Relaxed structures: amorphous SiO2/HfO2 with an oxide layer of 75% Tb and 25% W

Each slab has the added oxide between SiO2 below and HfO2 above. Learned potentials melted, quenched and relaxed it. DFT then relaxed only its middle, for up to 12 steps.

A slab (Hf24O111Si24Tb6W2), relaxed in r2SCAN:
167
Lattice="10.5 0 0 0 10.5 0 0 0 30" pbc="T T F"
O 3.967 4.629 5.322
O 3.258 1.998 5.558
O 1.226 3.705 5.614
O 4.621 7.228 5.655
Si 2.859 3.557 5.917
O 6.643 5.344 5.985
Si 5.016 5.669 6.069
O 6.356 9.007 6.32
O 9.648 1.973 6.386
O 9.304 4.615 6.365
O 8.404 7.239 6.423
O 3.869 9.921 6.374
O 8.76 9.915 6.547
Si 10.417 3.417 6.596
Si 4.815 8.59 6.589
Si 3.644 0.997 6.804
Si 8.084 5.656 6.75
Si 7.81 8.662 6.952
Si 8.967 0.831 7.335
O 5.014 1.647 7.393
O 2.965 3.715 7.529
O 4.716 5.544 7.647
O 2.458 1.23 7.947
O 7.546 1.38 7.893
O 0.539 3.223 8.115
O 4.599 8.04 8.119
O 2.336 6.853 8.303
O 8.011 5.58 8.379
Si 6.07 1.26 8.54
Si 2.073 2.758 8.481
Si 3.93 6.607 8.545
O 9.85 0.458 8.629
O 7.625 8.585 8.585
O 5.637 10.237 8.909
O 10.43 6.488 9.103
O 0.984 8.976 9.194
Si 1.208 7.415 9.352
Si 6.227 8.828 9.368
Si 9.058 5.809 9.702
O 5.959 2.276 9.768
Si 0.084 10.156 9.831
O 2.435 2.766 10.025
O 4.013 6.179 10.126
O 9.757 4.555 10.541
O 1.079 0.619 10.612
O 8.168 6.646 10.684
O 5.821 8.199 10.692
O 1.835 7.418 10.84
O 9.478 9.51 10.844
Si 1.82 1.877 11.293
Si 5.756 2.8 11.259
Si 2.828 6.259 11.33
O 1.884 4.96 11.367
O 5.758 4.322 11.464
Si 0.389 4.371 11.726
O 0.653 2.795 11.947
Tb 6.413 6.381 11.881
O 3.028 1.467 12.229
O 5.736 1.716 12.348
Si 9.429 9.046 12.405
O 3.529 6.603 12.723
O 9.931 7.535 12.656
O 4.093 9.175 12.927
O 7.911 9.171 13.03
O 10.417 5.039 13.114
O 10.426 10.045 13.2
Hf 4.379 0.521 13.436
O 7.926 5.871 13.434
Si 9.492 6.273 13.598
Si 4.163 7.775 13.742
O 5.679 7.231 13.825
O 6.194 0.265 14.485
Si 7.416 9.732 14.512
Si 10.358 10.356 14.791
O 8.73 0.12 15.036
O 3.345 0.651 15.054
O 0.439 1.3 15.148
O 9.517 6.707 15.169
O 3.512 7.969 15.203
Tb 7.151 6.599 15.423
O 0.628 9.183 15.61
O 7.275 8.681 15.7
O 1.58 5.939 15.98
O 5.392 5.541 16.319
O 5.889 2.864 16.448
Hf 2.686 9.504 16.407
O 1.88 3.15 16.54
Tb 7.724 1.537 16.643
O 9.432 2.976 16.591
Hf 0.369 7.157 16.737
W 0.542 2.049 16.916
Tb 3.793 1.963 16.918
O 7.754 5.13 17.112
Tb 3.354 6.132 17.141
O 4.394 10.256 17.248
O 1.767 0.653 17.312
O 2.08 8.007 17.54
W 6.119 4.4 17.608
O 9.557 0.601 17.685
O 4.235 4.048 18.029
O 6.967 0.354 18.374
O 0.156 5.929 18.422
O 4.547 7.584 18.375
O 10.049 8.354 18.437
O 7.198 2.988 18.578
O 0.351 2.724 18.713
Tb 9.193 4.26 18.731
O 7.142 8.275 18.736
Hf 5.372 9.44 18.785
Hf 8.669 9.698 18.893
O 3.443 1.942 19.11
O 6.161 5.4 19.214
O 2.942 5.664 19.553
O 3.467 9.469 19.634
Hf 3.523 3.793 19.992
Hf 10.366 7.166 20.057
Hf 3.461 7.496 20.147
Hf 6.969 1.75 20.24
O 8.767 5.85 20.228
Hf 7.088 6.943 20.254
O 5.452 0.385 20.403
O 8.744 0.552 20.369
Hf 0.005 1.665 20.392
O 1.372 0.315 20.588
Hf 3.302 0.656 20.587
O 8.804 3.028 20.73
O 8.754 8.354 20.72
O 1.808 3.099 20.839
O 5.283 3.147 20.788
O 1.606 7.959 20.767
O 5.356 8.052 20.799
O 3.503 1.807 22.413
O 7 1.809 22.411
O 10.498 1.806 22.408
O 0.001 7.056 22.409
O 3.503 7.057 22.412
O 6.996 7.057 22.413
O 0.002 4.332 22.604
O 3.504 4.334 22.604
O 6.997 4.335 22.606
O 0.001 9.584 22.604
O 3.503 9.583 22.605
O 6.999 9.585 22.603
Hf 1.753 3.218 22.892
Hf 5.25 3.216 22.896
Hf 8.75 3.218 22.893
Hf 1.751 8.469 22.89
Hf 5.251 8.467 22.894
Hf 8.75 8.469 22.893
Hf 0.002 0.556 23.993
Hf 3.503 0.553 23.996
Hf 7.002 0.554 23.995
Hf 0.002 5.803 23.992
Hf 3.503 5.803 23.995
Hf 7 5.803 23.997
O 1.747 1.849 24.366
O 5.255 1.847 24.371
O 8.753 1.848 24.368
O 1.754 4.655 24.419
O 5.249 4.653 24.427
O 8.75 4.654 24.419
O 1.748 7.098 24.362
O 5.251 7.096 24.369
O 8.753 7.095 24.363
O 1.754 9.908 24.417
O 5.252 9.905 24.422
O 8.75 9.906 24.419

A slab (Hf24O111Si24Tb6W2), relaxed in r2SCAN:
167
Lattice="10.5 0 0 0 10.5 0 0 0 30" pbc="T T F"
O 2.502 4.258 5.234
O 5.231 5.897 5.456
O 10.445 3.09 5.652
Si 3.899 4.96 5.883
O 7.493 2.953 6.078
O 7.966 6.501 6.113
Si 1.437 3.488 6.247
O 4.702 3.563 6.211
Si 9.06 3.06 6.593
Si 6.396 6.218 6.6
O 0.376 6.528 6.625
O 2.119 2.193 6.911
O 3.147 6.063 6.856
Si 6.14 3.351 6.96
Si 9.309 6.097 6.996
O 9.16 4.525 7.237
O 6.425 4.864 7.537
Si 1.668 5.991 7.546
O 5.918 7.503 7.456
O 9.197 1.808 7.626
O 1.319 4.409 7.607
O 5.834 2.175 8.03
O 5.696 10.062 8.194
O 3.481 0.656 8.276
O 9.209 6.753 8.444
Si 2.323 1.757 8.463
Si 6.169 8.598 8.615
Si 5.029 0.92 8.694
O 7.749 8.847 8.807
O 0.892 1.212 8.985
O 1.892 6.64 9.026
Si 9.854 1.72 9.108
O 3.016 2.907 9.443
Si 8.762 7.818 9.496
O 10.044 8.745 9.788
O 9.816 3.12 9.962
O 9.148 0.674 10.068
O 5.643 3.908 10.112
O 5.607 8.043 10.067
O 4.937 1.377 10.274
Si 4.343 2.907 10.381
Si 1.694 6.214 10.592
O 7.926 7.037 10.672
Si 9.732 9.901 10.848
O 1.276 4.616 10.879
Si 10.384 3.85 11.306
O 0.437 6.989 11.299
Si 6.443 7.328 11.271
O 3.032 6.412 11.41
Si 5.757 4.295 11.706
O 8.413 9.473 11.672
O 0.483 10.04 11.845
O 4.17 3.59 11.898
O 9.41 4.999 11.925
O 5.793 5.932 11.902
O 0.192 2.791 12.507
Si 10.096 6.363 12.555
O 6.751 3.619 12.71
O 6.499 8.144 12.694
Tb 2.874 5.356 13.254
O 9.172 7.423 13.34
O 7.081 0.459 13.471
W 7.869 9.406 13.462
Si 0.645 10.021 13.458
O 0.707 5.885 13.685
O 1.403 0.883 13.807
Si 0.804 2.398 13.979
O 1.46 8.769 14.09
O 9.592 9.943 14.058
O 2.086 3.403 14.256
O 3.735 7.297 14.354
Tb 5.92 6.484 14.475
Tb 6.385 2.479 14.561
O 4.618 4.485 14.576
O 7.151 8.8 15.047
Si 2.736 8.349 15.102
O 10.368 2.367 15.259
O 8.014 5.846 15.286
O 4.591 1.703 15.538
Tb 10.261 6.92 15.482
O 3.389 9.693 15.699
Hf 3.365 3.243 15.801
O 7.441 1.199 16.177
O 1.919 7.518 16.246
O 2.24 1.619 16.575
O 6.5 3.524 16.594
O 6.031 6.701 16.682
Si 7.66 6.418 16.758
O 8.589 7.777 16.843
Hf 7.548 9.654 16.954
W 3.931 0.456 17.107
O 3.331 4.76 17.105
O 0.327 5.591 17.106
Hf 0.237 1.717 17.242
O 5.59 10.241 17.206
Si 7.515 2.429 17.262
O 9.36 10.459 17.302
O 9.041 2.899 17.48
Hf 2.113 6.19 17.851
O 7.807 5.489 18.051
Tb 5.514 4.968 18.156
O 4.152 1.9 18.29
O 3.285 9.87 18.385
O 6.996 2.091 18.741
O 0.793 3.014 18.672
Tb 9.725 4.6 18.927
O 3.778 6.986 18.86
O 0.502 8.236 18.89
O 7.674 8.995 18.939
O 0.667 0.579 18.954
Hf 9.709 9.75 19.224
O 1.321 5.696 19.651
O 4.106 4.5 19.865
O 6.166 6.056 20.074
O 9.155 6.263 20.314
Hf 3.85 9.7 20.343
Hf 4.014 2.441 20.4
Hf 7.537 7.483 20.43
O 5.41 0.548 20.487
O 9.065 0.739 20.458
Hf 0.612 2.009 20.468
O 2.726 0.749 20.627
Hf 7.174 1.501 20.61
Hf 4.269 6.365 20.63
Hf 0.475 7.216 20.55
O 9.552 3.286 20.879
O 2.458 8.277 21.014
O 5.569 8.361 20.987
O 9.347 8.62 21.019
O 5.897 3.061 21.053
O 2.224 3.177 21.066
O 0.556 1.977 22.637
O 4.054 1.977 22.637
O 7.556 1.979 22.636
O 0.557 7.228 22.639
O 4.055 7.228 22.64
O 7.559 7.228 22.639
O 0.562 4.505 22.833
O 4.061 4.504 22.833
O 7.561 4.506 22.831
O 0.56 9.753 22.833
O 4.06 9.753 22.833
O 7.56 9.754 22.83
Hf 2.31 3.389 23.123
Hf 5.811 3.39 23.12
Hf 9.311 3.391 23.121
Hf 2.309 8.639 23.124
Hf 5.81 8.641 23.122
Hf 9.31 8.64 23.123
Hf 0.56 0.726 24.221
Hf 4.061 0.726 24.221
Hf 7.561 0.727 24.219
Hf 0.562 5.976 24.223
Hf 4.062 5.974 24.223
Hf 7.562 5.975 24.222
O 2.307 2.019 24.596
O 5.808 2.02 24.592
O 9.308 2.02 24.592
O 2.313 4.827 24.648
O 5.813 4.829 24.647
O 9.312 4.829 24.646
O 2.307 7.269 24.598
O 5.808 7.27 24.595
O 9.31 7.27 24.596
O 2.311 10.078 24.647
O 5.812 10.079 24.646
O 9.31 10.079 24.646

A slab (Hf24O111Si24Tb6W2), relaxed in r2SCAN:
167
Lattice="10.5 0 0 0 10.5 0 0 0 29" pbc="T T F"
O 4.016 4.548 5.105
O 1.372 5.433 5.224
O 9.2 5.596 5.177
O 5.059 8.904 5.186
O 6.581 5.103 5.311
O 3.246 7.139 5.284
O 7.426 7.683 5.35
O 7.062 10.428 5.423
O 5.934 2.507 5.469
O 8.515 2.015 5.572
O 2.529 9.743 5.563
O 0.161 3.307 5.745
Si 2.9 5.617 5.692
Si 5.436 4.038 5.776
Si 7.759 6.128 5.759
O 0.315 0.647 5.875
Si 0.003 4.905 5.898
Si 3.629 8.592 5.856
Si 6.535 8.962 5.852
Si 7.073 1.446 6.002
Si 9.963 1.967 6.275
Si 1.467 10.311 6.648
O 2.956 5.472 7.318
O 5.168 4.098 7.392
O 7.894 6.068 7.37
O 0.84 8.974 7.366
O 10.377 5.223 7.497
O 3.792 8.636 7.492
O 6.391 8.9 7.491
O 7.075 1.338 7.621
O 2.117 0.875 7.721
O 9.82 1.981 7.895
O 5.305 6.587 7.851
Si 4.356 5.309 8.116
O 4.625 1.343 8.2
Si 5.158 8.145 8.233
Si 9.157 5.873 8.35
O 9.533 7.445 8.616
Si 10.474 8.721 8.723
Si 3.202 1.09 8.936
Si 6.073 1.467 8.875
O 9.612 10.083 8.978
Si 9.604 1.17 9.272
O 4.114 5.018 9.649
O 6.157 2.855 9.722
O 9.004 5.139 9.733
O 5.134 8.349 9.819
O 1.082 8.408 9.867
O 6.1 0.238 9.966
O 2.871 2.316 9.961
O 8.335 1.774 10.072
O 3.45 10.383 10.092
O 0.242 1.453 10.389
Si 4.955 9.772 10.569
Si 7.29 2.733 10.882
O 2.83 6.769 11.08
Si 1.328 7.396 11.1
Si 3.727 5.424 11.159
Si 9.429 5.106 11.321
O 0.262 6.217 11.273
O 8.792 8.569 11.265
Si 2.861 2.673 11.546
O 7.849 4.116 11.507
O 10.329 3.778 11.72
O 2.742 4.241 11.731
Si 0.034 2.183 11.842
O 4.99 5.464 12.1
O 6.72 2.022 12.188
O 4.779 9.582 12.152
O 1.61 1.907 12.322
O 4.066 1.956 12.402
O 1.44 8.414 12.391
O 8.678 6.045 12.512
Tb 2.732 10.19 12.6
W 8.412 8.008 12.831
O 9.524 1.507 12.879
O 6.713 7.372 13.199
Tb 6.696 5.058 13.259
O 7.81 9.649 13.701
Hf 7.714 1.575 13.864
Si 4.475 1.928 14.035
O 9.772 7.894 14.048
O 5.714 0.937 14.39
Tb 1.488 7.428 14.414
O 3.334 8.818 14.475
O 3.148 1.077 14.568
O 4.617 3.433 14.618
O 7.577 3.408 14.642
Tb 5.716 8.761 14.573
O 2.344 5.43 15.239
O 5.22 6.497 15.244
O 0.942 9.633 15.259
Tb 9.221 9.615 15.539
O 8.515 1.143 15.709
Hf 2.688 10.131 15.886
Hf 4.326 4.984 15.958
O 7.359 8.535 16.314
O 0.529 7.033 16.4
O 4.632 9.515 16.701
Tb 8.007 2.938 16.886
Hf 1.341 5.177 16.973
O 5.92 1.829 17.294
O 5.898 4.459 17.3
O 2.578 3.644 17.448
O 9.974 4.312 17.361
O 3.117 0.8 17.541
O 3.456 6.176 17.53
O 2.271 8.824 17.699
O 9.566 9.405 17.76
Hf 4.285 7.877 17.975
W 5.038 0.558 18.052
Hf 0.407 7.865 18.194
Hf 7.643 8.274 18.266
O 6.231 9.856 18.535
O 8.684 1.69 18.612
O 9.054 6.847 18.666
O 6.01 6.985 18.683
O 0.992 6.08 18.815
Hf 2.554 2.862 19.218
Hf 5.931 4.97 19.188
O 1.139 1.207 19.287
Hf 9.739 4.982 19.281
Hf 9.618 0.27 19.395
Hf 2.455 10.198 19.363
O 4.184 1.193 19.578
O 7.79 4.284 19.55
O 4.025 8.877 19.664
O 0.862 3.765 19.837
O 4.306 3.907 19.766
O 0.788 9.127 19.832
O 8.185 9.316 19.878
O 2.606 5.197 21.467
O 6.108 5.198 21.466
O 9.606 5.197 21.465
O 2.604 10.449 21.479
O 6.107 10.448 21.476
O 9.604 10.448 21.481
O 2.606 2.668 21.666
O 6.103 2.669 21.667
O 9.604 2.669 21.667
O 2.606 7.923 21.671
O 6.104 7.921 21.67
O 9.605 7.922 21.671
Hf 0.856 3.783 21.948
Hf 7.854 3.784 21.948
Hf 4.355 3.782 21.95
Hf 0.856 9.036 21.963
Hf 4.356 9.034 21.961
Hf 7.855 9.036 21.962
Hf 2.605 1.199 23.061
Hf 6.104 1.197 23.06
Hf 9.603 1.201 23.062
Hf 2.605 6.444 23.053
Hf 6.104 6.444 23.053
Hf 9.604 6.443 23.053
O 0.855 5.148 23.423
O 4.356 5.148 23.423
O 7.857 5.149 23.423
O 0.856 10.403 23.438
O 4.359 10.4 23.435
O 7.853 10.402 23.437
O 0.855 2.345 23.478
O 4.353 2.342 23.481
O 7.853 2.345 23.479
O 0.855 7.589 23.482
O 4.353 7.588 23.483
O 7.853 7.589 23.482

A slab (Hf24O111Si24Tb6W2), relaxed in r2SCAN:
167
Lattice="10.5 0 0 0 10.5 0 0 0 30" pbc="T T F"
O 6.726 3.791 5.303
O 4.233 2.712 5.373
O 1.91 1.123 5.763
O 9.252 4.657 5.8
Si 5.255 3.833 5.989
O 4.84 5.424 5.967
O 0.233 6.815 6.117
O 0.331 9.541 6.138
Si 3.357 1.663 6.29
Si 7.985 3.82 6.331
O 4.16 0.255 6.517
O 8.288 2.269 6.65
O 8.543 8.26 6.592
Si 10.364 5.351 6.755
Si 10.164 8.204 6.752
Si 1.011 0.326 6.864
O 1.026 4.237 6.898
O 6.202 9.382 6.991
O 4.175 7.852 7.123
Si 4.406 6.244 7.333
Si 4.647 9.438 7.37
O 10.489 1.35 7.57
O 2.946 2.609 7.571
O 5.408 3.419 7.585
Si 7.622 9.087 7.645
O 7.623 4.59 7.722
O 3.037 5.492 7.724
Si 8.918 1.454 7.888
Si 2.288 4.052 7.899
O 8.337 10.475 7.982
O 1.908 10.267 8.089
O 9.9 5.67 8.287
O 10.433 8.205 8.366
O 5.475 5.844 8.542
Si 6.268 4.406 8.575
O 4.267 9.809 8.912
O 7.386 8.302 9.03
O 8.599 2.178 9.286
Si 10.288 6.881 9.293
O 1.904 3.934 9.444
Si 2.74 9.96 9.453
O 6.643 3.807 10.03
O 2.328 8.62 10.177
O 0.879 6.223 10.278
O 9.143 7.262 10.491
O 2.931 0.66 10.551
Si 7.8 2.744 10.57
Si 7.662 8.082 10.567
Si 1.772 4.915 10.71
O 3.086 5.52 11.34
O 6.72 7.05 11.313
O 7.615 9.534 11.284
O 7.084 1.595 11.433
O 8.739 3.653 11.548
Tb 3.406 7.571 11.726
O 0.969 3.926 11.752
Si 3.582 0.548 12.031
Si 6.791 0.156 12.12
O 5.146 10.472 12.052
Tb 8.181 5.689 12.237
O 9.871 1.556 12.649
O 3.41 1.979 12.708
O 2.759 9.889 12.832
W 10.294 3.29 13.039
O 4.684 6.921 13.408
O 9.789 4.976 13.528
O 1.926 7.649 13.501
O 7.358 0.055 13.662
O 6.793 5.102 13.783
Si 1.72 9.212 13.932
O 0.219 9.786 13.97
Si 2.994 2.739 14.082
O 3.525 4.211 14.093
O 1.285 2.856 14.183
Si 5.972 6.441 14.225
O 7.122 7.615 14.257
Hf 9.386 0.709 14.558
O 9.202 2.801 14.655
Tb 3.018 6.113 14.78
O 3.394 1.822 15.32
Hf 6.813 9.236 15.387
O 2.395 9.497 15.399
O 5.329 6.014 15.693
O 4.995 8.768 15.814
Tb 7.217 4.013 15.877
O 8.009 0.251 16.122
O 1.238 5.272 16.067
O 10.383 0.978 16.28
O 5.513 2.818 16.334
Tb 0.48 3.102 16.535
O 2.745 7.242 16.725
Si 4.112 2.156 16.847
O 7.393 8.298 17.044
W 3.362 9.283 16.986
O 4.025 0.478 17.178
O 8.78 3.198 17.228
O 7.565 5.793 17.183
Si 1.422 6.389 17.236
O 2.738 3.067 17.343
Hf 5.818 6.945 17.471
O 0.116 7.277 17.496
Hf 8.992 0.695 17.894
O 4.57 8.483 18.247
O 2.101 9.37 18.212
Hf 8.756 7.221 18.341
O 4.628 2.433 18.637
O 4.799 5.526 18.594
O 1.858 5.561 18.599
O 10.387 2.071 18.717
O 9.424 9.387 18.67
Hf 3.385 4.064 19.028
O 9.6 5.403 18.991
O 7.581 1.592 19.165
Hf 8.715 3.568 19.241
O 6.948 6.992 19.356
O 7.015 4.003 20.131
Hf 5.814 2.095 20.226
Tb 3.601 9.085 20.192
O 1.907 3.671 20.289
Hf 0.647 5.825 20.323
Hf 0.319 9.189 20.269
O 1.853 0.143 20.384
Hf 5.811 5.723 20.402
O 1.694 7.625 20.356
Hf 0.884 1.896 20.489
O 9.711 7.377 20.631
O 4.743 0.483 20.765
O 4.581 3.892 20.771
O 9.872 0.435 20.867
O 9.905 3.697 20.858
O 4.525 7.199 20.889
O 0.554 2.118 22.467
O 5.804 2.12 22.466
O 0.551 5.608 22.468
O 5.803 5.61 22.468
O 0.55 9.109 22.465
O 5.799 9.114 22.463
O 3.276 2.111 22.667
O 8.525 2.112 22.661
O 3.274 5.608 22.668
O 8.524 5.611 22.664
O 3.271 9.106 22.661
O 8.523 9.112 22.655
Hf 4.385 0.358 22.949
Hf 9.637 0.362 22.947
Hf 9.636 7.361 22.948
Hf 4.391 3.86 22.955
Hf 9.64 3.861 22.951
Hf 4.386 7.358 22.951
Hf 7.051 9.11 24.047
Hf 1.801 2.108 24.054
Hf 7.052 2.11 24.051
Hf 1.8 5.606 24.056
Hf 7.052 5.611 24.054
Hf 1.799 9.104 24.052
O 0.503 0.362 24.421
O 5.754 0.364 24.42
O 0.507 3.861 24.429
O 5.758 3.863 24.43
O 0.503 7.358 24.424
O 5.755 7.365 24.422
O 2.944 0.353 24.474
O 8.196 0.358 24.472
O 2.949 3.856 24.48
O 8.199 3.859 24.474
O 2.945 7.358 24.479
O 8.196 7.364 24.473

A slab (Hf24O111Si24Tb6W2), relaxed in r2SCAN:
167
Lattice="10.5 0 0 0 10.5 0 0 0 30" pbc="T T F"
O 2.177 1.953 5.072
O 4.917 3.121 5.334
O 10.025 1.533 5.49
O 7.594 2.522 5.586
O 1.139 9.95 5.591
O 7.888 10.375 5.719
Si 1.027 1.058 5.85
Si 3.613 2.255 5.845
O 4.228 0.771 6.018
Si 8.544 1.323 6.134
O 7.317 7.693 6.116
Si 6.32 3.353 6.171
O 6.665 4.953 6.178
O 0.892 7.412 6.33
O 9.104 5.886 6.451
O 3.289 8.769 6.47
Si 1.653 8.799 6.639
O 0.946 4.78 6.672
Si 7.343 9.203 6.719
Si 7.544 6.204 6.758
Si 0.102 6.146 6.98
Si 4.272 9.977 6.988
O 3.107 3.1 7.145
O 5.803 9.532 7.11
O 1.308 1.248 7.455
O 6.145 2.661 7.649
Si 2.081 4.221 7.68
O 8.712 1.345 7.779
O 3.034 5.487 8.035
O 8.376 9.32 7.999
O 1.35 9.315 8.18
O 7.179 6.339 8.337
O 3.615 0.023 8.373
Si 2.012 0.276 8.567
O 10.498 6.438 8.56
Si 8.544 0.18 8.903
O 5.19 4.38 9.048
O 1.448 3.734 9.083
Si 5.932 2.967 9.237
Si 4.051 5.448 9.273
O 4.761 6.887 9.418
Si 6.372 6.869 9.685
O 7.264 0.372 9.83
O 9.82 10.389 9.812
O 1.715 0.917 9.997
O 5.026 1.86 9.993
O 7.257 3.364 10.148
Si 10.213 6.35 10.13
O 8.917 5.416 10.258
O 6.756 8.32 10.259
Si 1.772 4.223 10.591
O 3.318 4.85 10.633
O 10.063 7.824 10.753
O 0.838 5.498 10.918
O 6.508 5.792 10.944
Si 7.716 4.678 10.999
Si 7.024 9.751 10.998
Si 9.93 9.404 11.106
Si 4.871 1.255 11.54
Si 1.736 1.062 11.646
O 1.63 2.936 11.563
O 8.438 9.585 11.811
O 0.764 9.963 11.84
O 5.759 10.372 11.769
O 3.347 0.784 11.899
O 5.351 2.473 12.448
O 8.131 4.449 12.548
Tb 4.498 4.34 12.927
O 2.306 5.123 13.007
O 1.915 7.794 13.081
O 1.153 1.288 13.211
Tb 1.228 3.36 13.889
Si 7.912 5.033 14.084
W 2.326 6.535 14.231
O 8.126 6.652 14.217
Tb 1.186 9.71 14.198
O 6.312 4.773 14.339
O 3.36 3.084 14.353
O 4.115 6.201 14.372
O 9.921 8.583 14.36
O 9.057 4.334 15.015
O 1.161 5.463 15.225
Si 8.847 7.754 15.2
O 5.434 0.6 15.499
O 2.415 0.738 15.637
O 2.304 7.977 15.612
Hf 4.118 2.01 15.847
O 0.658 2.814 16.019
O 7.871 8.744 16.044
Hf 5.394 5.678 16.053
O 5.154 7.817 16.113
O 9.732 6.93 16.398
O 0.121 10.467 16.375
O 4.858 3.708 16.637
Hf 10.184 4.958 16.621
Hf 6.08 9.621 16.611
O 7.139 5.786 16.834
W 1.184 1.314 16.97
Hf 3.459 7.92 17.273
O 3.81 5.953 17.38
O 3.008 2.018 17.689
O 4.253 9.705 17.78
Tb 10.272 8.657 17.9
O 6.777 0.264 18.055
O 1.235 4.654 18.059
O 0.063 2.141 18.309
O 9.128 4.684 18.443
O 1.732 7.704 18.447
O 1.406 0.026 18.579
Tb 3.842 4.178 18.629
Hf 7.242 5.825 18.805
O 5.768 7.371 18.773
O 8.803 7.424 19.005
O 5.845 4.565 19.216
Tb 3.567 0.541 19.514
Hf 0.17 4.013 19.534
O 9.041 10.086 19.464
Hf 7.252 0.71 19.857
Hf 0.073 0.82 19.936
O 5.435 1.712 20.118
O 8.917 2.115 20.208
O 1.707 2.367 20.163
O 3.539 8.93 20.409
Hf 1.887 7.563 20.463
Hf 5.266 7.826 20.57
O 0.253 8.755 20.635
O 0.565 5.849 20.655
O 3.655 6.313 20.73
Hf 8.674 8.261 20.724
O 6.852 9.29 20.675
O 7.209 6.534 20.863
O 3.694 3.713 21.586
O 0.104 3.644 21.718
O 7.147 3.714 21.704
O 0.19 1.077 21.928
O 3.563 1.167 21.906
O 7.211 1.2 21.975
Hf 5.404 2.642 22.041
Hf 1.996 2.696 22.163
Hf 8.818 2.711 22.219
O 1.902 7.114 22.529
O 5.404 7.113 22.523
O 8.916 7.11 22.528
Hf 0.174 5.576 22.727
Hf 3.674 5.58 22.726
Hf 7.178 5.577 22.726
O 1.922 4.591 23.224
O 5.424 4.594 23.223
O 8.922 4.587 23.233
O 1.907 9.684 23.206
O 5.412 9.686 23.194
O 8.907 9.681 23.209
Hf 3.654 0.285 23.743
Hf 0.152 0.283 23.753
Hf 7.155 0.285 23.754
O 1.912 1.621 23.908
O 5.411 1.621 23.91
O 8.913 1.617 23.926
Hf 1.909 8.017 24.334
Hf 5.41 8.021 24.329
Hf 8.913 8.013 24.336
O 0.164 6.762 24.473
O 3.663 6.766 24.467
O 7.163 6.768 24.464
O 3.665 9.207 25.046
O 0.159 9.203 25.054
O 7.153 9.206 25.055
